Tetragonal Fr2NiF4 from first principles

This crystal was derived from Fr2PtH4 (I4/mmm; itself a constructed crystal) by replacing Pt by Ni, then replacing H by F.

We optimised the atoms and lattice with plane-wave HSE06 in VASP, keeping the symmetry. For comparison we relaxed it with r2SCAN (VASP) and the machine-learned potential PET-MAD-S 1.6.

Computing times, on virtual CPUs of a shared Intel Xeon server
Method | k-points | One run
HSE06 (VASP) | 3×3×3 | 6.1 min on 8 CPUs
r2SCAN (VASP) | 5×5×5 | 4.9 min on 2 CPUs
HLE17 (VASP) | 5×5×5 | 8.7 min on 1 CPU
DD-r2SCANH (VASP) | 3×3×3 | 4.6 min on 8 CPUs
PET-MAD-S 1.6 | n/a | under 1 s on 1 CPU
One run is the wall time to compute the 7-atom cell from scratch, at fixed geometry with those k-points, plus any analysis of its bands, orbitals and charges, which differs between methods. One run of DD-r2SCANH (VASP) leaves out the run for its permittivity. Semilocal runs correct the energies, forces and stresses of HSE06 (VASP) for a coarse k-mesh, and a single run's time leaves them out.

The properties listed below are for a state with no moment on Ni. The HSE06 k-mesh is coarse, which can put its gap about 0.05 eV off.

The crystal is tetragonal (I4/mmm). Its primitive cell in extended XYZ format, in Å:
7
Lattice="-3.3456 3.3456 4.1063 3.3456 -3.3456 4.1063 3.3456 3.3456 -4.1063" pbc="T T T"
F 1.288 1.288 0
F 2.058 2.058 4.106
F 2.058 -2.058 4.106
F -2.058 2.058 4.106
Ni 0 0 0
Fr 0 3.346 2.053
Fr 3.346 0 2.053

Fr has 8 F at 3.18 Å; Ni has 4 F at 1.82 Å.

At 0 K, PET-MAD-S 1.6 finds no imaginary vibration in a supercell of 56 atoms.

Property | Method and value
Band gap (eV) | HSE06 gives 4.77, r2SCAN gives 1.85
Formation energy (eV/atom) | HSE06 gives −2.493, r2SCAN gives −2.496
Volume per atom (Å³) | HSE06 gives 26.26, r2SCAN gives 25.38, PET-MAD-S 1.6 gives 24.93
Bulk modulus (GPa) | PET-MAD-S 1.6 gives 21

In HSE06 the gap is direct. The hybrid DD-r2SCANH in the program VASP disagrees on the band gap, giving 8.50 eV. mBJ in the program VASP has no result, as it failed a test of convergence. The Bethe-Salpeter method HSE06+BSE in the program VASP has no result, as its attraction between an electron and a hole came out nearly as large as the gap, or larger.